Relaxed surfaces of Te4Cu3Zn (Cm)

Miller indices refer to the conventional cell with roughly a = 7.4 Å, b = 4.2 Å, c = 12.9 Å, beta = 94.0°. A slab's termination, or an adsorbate's site, needn't be the most stable one. Unless it was free, the lattice is the bulk crystal's, which may come from another functional.

A (100) slab (18 Cu, 24 Te and 6 Zn atoms), relaxed in r2SCAN+rVV10 with the first 16 atoms held:
48
Lattice="8.3064 0 0 0 12.845 0 0 0 24.5716" pbc="T T F"
Te 2.077 6.767 10.851
Te 6.23 6.767 10.851
Cu 2.077 9.332 10.86
Cu 6.23 9.332 10.86
Te 0 12.831 11.487
Te 4.153 12.831 11.487
Te 0 10.078 12.107
Te 4.153 10.078 12.107
Cu 0 2.503 12.5
Cu 4.153 2.503 12.5
Cu 2.077 0.887 12.672
Cu 6.23 0.887 12.672
Zn 2.077 5.964 13.323
Zn 6.23 5.964 13.323
Te 2.077 3.324 13.721
Te 6.23 3.324 13.721
Te 0.627 6.544 7.044
Te 3.526 6.544 7.044
Te 2.077 12.812 7.632
Cu 0.049 8.854 7.679
Cu 4.105 8.854 7.679
Te 6.23 12.708 7.657
Te 6.23 9.911 8.377
Te 2.077 10.104 8.405
Cu 4.162 0.658 8.917
Cu 8.297 0.658 8.917
Cu 2.077 1.925 9.373
Cu 6.23 1.907 9.37
Zn 0.029 5.915 9.521
Zn 4.124 5.915 9.521
Te 4.161 3.207 9.982
Te 8.299 3.207 9.982
Cu 4.155 9.586 14.602
Cu 8.304 9.586 14.602
Te 4.157 6.808 14.701
Te 8.303 6.808 14.701
Te 2.077 0.027 15.181
Te 6.23 0.029 15.18
Zn 4.159 4.461 15.741
Zn 8.301 4.461 15.741
Te 2.077 10.187 15.895
Te 6.23 10.191 15.898
Cu 0 1.115 16.166
Cu 4.153 1.115 16.166
Cu 2.077 2.748 16.262
Cu 6.23 2.744 16.267
Te 0.001 3.033 17.831
Te 4.152 3.033 17.831

A (100) slab (18 Cu, 24 Te and 6 Zn atoms), relaxed in r2SCAN+rVV10 with the first 20 atoms held:
48
Lattice="8.3064 0 0 0 12.845 0 0 0 25.4318" pbc="T T F"
Te 2.077 6.767 10.851
Te 6.23 6.767 10.851
Cu 2.077 9.332 10.86
Cu 6.23 9.332 10.86
Te 0 12.831 11.487
Te 4.153 12.831 11.487
Te 0 10.078 12.107
Te 4.153 10.078 12.107
Cu 0 2.503 12.5
Cu 4.153 2.503 12.5
Cu 2.077 0.887 12.672
Cu 6.23 0.887 12.672
Zn 2.077 5.964 13.323
Zn 6.23 5.964 13.323
Te 2.077 3.324 13.721
Te 6.23 3.324 13.721
Te 0 6.911 14.572
Te 4.153 6.911 14.572
Cu 0 9.476 14.581
Cu 4.153 9.476 14.581
Te 0.006 6.48 7.01
Te 2.046 12.613 7.657
Te 6.258 12.615 7.655
Cu 8.303 8.77 7.8
Te 2.136 9.911 8.389
Te 6.165 9.913 8.388
Cu 4.152 0.479 8.894
Cu 8.305 0.568 8.913
Cu 2.058 1.807 9.331
Cu 6.247 1.808 9.333
Zn 0.001 5.84 9.446
Te 0 3.139 9.944
Te 4.151 3.056 9.878
Zn 4.153 5.574 10.14
Te 6.229 0.117 15.202
Te 2.078 0.235 15.234
Te 2.076 10.302 15.68
Te 6.229 10.247 15.811
Cu 4.18 1.379 16.03
Cu 8.279 1.378 16.028
Cu 6.229 2.806 16.244
Cu 2.077 2.833 16.29
Zn 0.526 5.669 16.803
Zn 3.626 5.672 16.805
Te 4.196 3.312 17.702
Te 8.264 3.309 17.701
Cu 2.078 8.946 17.655
Te 2.074 6.739 18.603

A (101) slab (12 Cu, 16 Te and 4 Zn atoms), relaxed in r2SCAN+rVV10 with the first 12 atoms held:
32
Lattice="4.1532 0 0 0 15.0947 0 0 0 26.5546" pbc="T T F"
Te 0 1.929 10.954
Cu 0 14.386 11.243
Cu 0 9.665 11.836
Zn 2.077 5.989 12.472
Te 2.077 10.929 12.552
Te 0 7.428 13.092
Cu 0 2.573 13.463
Te 0 14.977 13.823
Te 2.077 3.888 14.12
Cu 2.077 1.25 14.409
Cu 2.077 11.624 15.002
Zn 0 7.948 15.639
Te 0 11.253 7.307
Te 2.077 0.119 7.654
Cu 0 13.826 7.899
Cu 2.077 12.544 8.011
Cu 2.077 7.986 9.077
Te 0 9.255 9.297
Te 2.077 5.619 9.795
Zn 0 4.184 9.862
Cu 2.077 0.636 10.176
Te 2.077 13.029 10.648
Te 0 12.893 15.698
Te 2.077 9.402 16.225
Cu 2.077 4.771 16.574
Te 2.077 1.925 16.97
Cu 0 3.411 17.066
Te 0 5.962 17.459
Cu 0 13.603 18.163
Zn 2.077 10.654 18.468
Te 2.077 14.916 18.776
Te 0 11.519 19.656

A (205) slab (15 Cu, 20 Te and 5 Zn atoms), relaxed in r2SCAN+rVV10 with the first 16 atoms held:
40
Lattice="4.1532 0 0 -2.0766 23.024 0 0 0 24.5142" pbc="T T F"
Te 0 19.753 10.644
Cu 2.077 21.24 10.613
Zn 0 7.916 11.046
Te 2.077 9.483 11.017
Cu 0 14.093 11.025
Te 2.077 15.541 11.157
Cu 0 2.121 11.282
Te 2.077 3.591 11.338
Cu 2.077 1.308 12.689
Te 2.077 22.844 12.719
Zn 2.077 11.007 13.122
Te 0 12.574 13.093
Cu 2.077 17.185 13.101
Te 0 18.632 13.233
Cu 2.077 5.213 13.357
Te 0 6.682 13.414
Te 0 20.35 7.131
Cu 2.077 19.2 7.967
Te 2.077 16.599 8.551
Cu 0 18.07 8.598
Te 0 6.62 8.729
Te 0 12.729 8.888
Cu 0 22.018 9.123
Te 0 0.481 9.275
Zn 2.077 5.416 9.512
Cu 2.077 11.523 9.548
Te 2.077 2.964 14.793
Zn 0 14.436 14.766
Cu 0 4.53 14.976
Te 2.077 15.776 15.317
Cu 0 20.201 15.296
Te 2.077 21.684 15.307
Cu 0 8.265 15.514
Te 2.077 9.733 15.506
Cu 2.077 7.199 16.295
Cu 0 0.711 16.732
Zn 2.077 17.882 16.822
Te 0 6.024 17.116
Te 2.077 1.931 17.399
Te 0 19.072 17.613

A (201) slab (9 Cu, 12 Te and 3 Zn atoms), relaxed in r2SCAN+rVV10 with the first 8 atoms held:
24
Lattice="4.1532 0 0 -2.0766 13.5113 0 0 0 22.6882" pbc="T T F"
Te 2.077 1.091 10.667
Zn 0 7.343 10.785
Cu 2.077 3.79 10.947
Cu 2.077 11.066 11.028
Cu 0 2.283 11.558
Te 2.077 8.597 11.725
Te 0 4.915 11.895
Te 0 12.127 12.021
Te 2.077 13.466 6.894
Zn 2.077 6.107 7.892
Cu 2.077 0.862 8.048
Cu 0 9.964 7.976
Cu 0 2.259 8.06
Te 0 7.505 8.078
Te 2.077 3.641 8.275
Te 2.077 11.134 8.49
Te 0 2.262 14.208
Zn 2.077 8.473 14.406
Cu 0 5.136 14.486
Cu 2.077 3.689 14.636
Cu 0 12.149 14.551
Te 0 9.757 15.35
Te 2.077 13.277 15.448
Te 2.077 6.064 15.632

A (001) slab (3 Cu, 4 Te and 1 Zn atoms), relaxed in r2SCAN+rVV10 with the first 4 atoms held:
8
Lattice="4.1532 0 0 -2.0766 3.7236 0 0 0 25.4731" pbc="T T F"
Te 0 0.3 10.758
Cu 0 2.749 11.456
Te 0 2.64 14.019
Zn 2.077 1.356 14.917
Cu 2.077 1.538 7.814
Te 0 0.252 7.916
Te 2.077 1.351 17.571
Cu 0 0.065 17.693

A (11-2) slab (12 Cu, 16 Te and 4 Zn atoms), relaxed in r2SCAN+rVV10 with the first 11 atoms held:
32
Lattice="4.2635 0 0 -0.2159 14.6262 0 0 0 27.2551" pbc="T T F"
Te 0.649 13.151 11.95
Te 2.524 9.396 12.484
Cu 2.808 14.406 12.636
Te 0.48 5.988 13.047
Zn 0.39 10.754 13.095
Cu 2.107 2.099 13.496
Cu 2.618 7.172 13.759
Te 0.032 3.434 14.157
Te 3.105 0.264 15.133
Te 0.501 11.135 15.667
Cu 1.001 1.519 15.819
Te 0.429 0.231 7.849
Cu 2.36 13.772 8.618
Te 2.4 11.241 8.704
Te 0.328 7.603 9.089
Cu 0.262 12.605 9.326
Te 2.533 4.314 9.873
Zn 2.462 8.832 9.929
Cu 4.146 0.431 10.345
Cu 0.408 5.525 10.543
Te 2.09 1.798 11
Te 2.655 7.703 16.226
Zn 2.631 12.458 16.356
Cu 0.508 4.069 16.616
Cu 3.042 2.291 17.073
Cu 0.522 8.968 17.109
Te 2.61 5.225 17.52
Te 0.913 1.99 18.474
Zn 0.532 14.028 18.639
Cu 2.657 9.869 18.699
Te 2.665 12.601 18.989
Te 0.527 8.879 19.613
